Relaxed structures: GaAs0.5625Sb0.4375/Al0.5Ga0.5As on GaAs(001)

Each layer is strained to the substrate's lattice, and an alloy is one quasirandom cell.

A superlattice of the two layers (Al12As39Ga36Sb9), relaxed in r2SCAN:
96
Lattice="7.9917 0 0 0 7.9917 0 0 0 35.0728" pbc="T T T"
Ga 0.066 0.029 0.736
Ga 7.984 3.969 0.827
Ga 3.915 7.986 0.778
Ga 4.004 3.997 0.867
As 1.975 0.017 2.241
Sb 6.006 0.006 2.3
As 1.982 3.982 2.253
As 6.012 3.966 2.308
Ga 1.937 5.995 3.639
Ga 1.992 2.001 3.708
Ga 6.091 5.894 3.791
Ga 5.991 2.069 3.861
As 0.05 2.011 5.209
As 3.937 2.016 5.217
As 0.072 5.978 5.209
Sb 3.96 5.983 5.258
Ga 0.078 0.002 6.63
Ga 0.097 3.992 6.648
Ga 3.901 0.118 6.747
Ga 3.886 3.884 6.766
As 1.954 0.037 8.21
Sb 6.022 0.046 8.236
As 1.954 3.957 8.213
Sb 6.023 3.956 8.236
Ga 1.989 5.98 9.584
Ga 1.912 2.012 9.701
Ga 5.98 5.998 9.798
Ga 6.116 1.999 9.922
As 0.084 2.026 11.327
Sb 3.95 2.011 11.335
Sb 0.055 5.981 11.315
Sb 3.92 5.97 11.329
Ga 0.113 0.109 12.802
Ga 0.032 3.901 12.893
Ga 3.867 7.987 12.93
Ga 3.981 3.989 13.008
Sb 6.028 0.024 14.345
As 1.946 0.04 14.404
As 6.037 3.943 14.363
As 1.966 3.958 14.4
Ga 6.125 5.893 15.815
Ga 1.887 5.99 15.762
Ga 1.993 2.006 15.894
Ga 5.993 2.067 15.942
As 0.008 2.012 17.343
As 3.983 2.019 17.348
As 0.022 5.978 17.334
Sb 3.992 5.98 17.274
Al 7.991 0.002 18.75
Ga 4.002 0.072 18.814
Ga 3.979 3.932 18.845
Ga 0.018 3.993 18.778
As 1.981 0.014 20.209
As 6.014 0.02 20.211
As 6.01 3.98 20.216
As 1.981 3.982 20.251
Al 1.997 6.002 21.633
Ga 5.993 5.995 21.626
Al 1.982 1.99 21.663
Al 6.011 1.999 21.659
As 3.998 1.994 23.063
As 7.991 1.995 23.096
As 0 5.999 23.062
As 3.996 6.001 23.058
Al 3.999 -0.001 24.495
Al -0.001 4.006 24.494
Ga 3.999 4 24.488
Al 7.989 7.985 24.503
As 2 0 25.916
As 1.998 3.998 25.915
As 5.994 3.998 25.917
As 5.992 7.991 25.918
Al 1.998 1.999 27.34
Ga 5.991 1.998 27.344
Ga 2 5.993 27.344
Ga 5.991 5.995 27.343
As 0 1.993 28.764
As 3.995 1.995 28.765
As 3.998 5.999 28.762
As 7.989 6 28.765
Al 0 0.001 30.197
Ga 4.004 4.001 30.175
Ga 7.982 3.998 30.177
Ga 3.997 7.989 30.195
As 2.001 4 31.58
As 5.989 3.998 31.615
As 1.998 7.988 31.625
As 5.993 7.99 31.622
Al 2.017 2.022 33.011
Al 5.974 1.999 33.037
Al 1.997 5.969 33.026
Ga 5.992 5.991 33.052
As 0.011 2.024 34.408
As 3.984 2.02 34.467
As 0.011 5.972 34.462
As 3.981 5.967 34.465
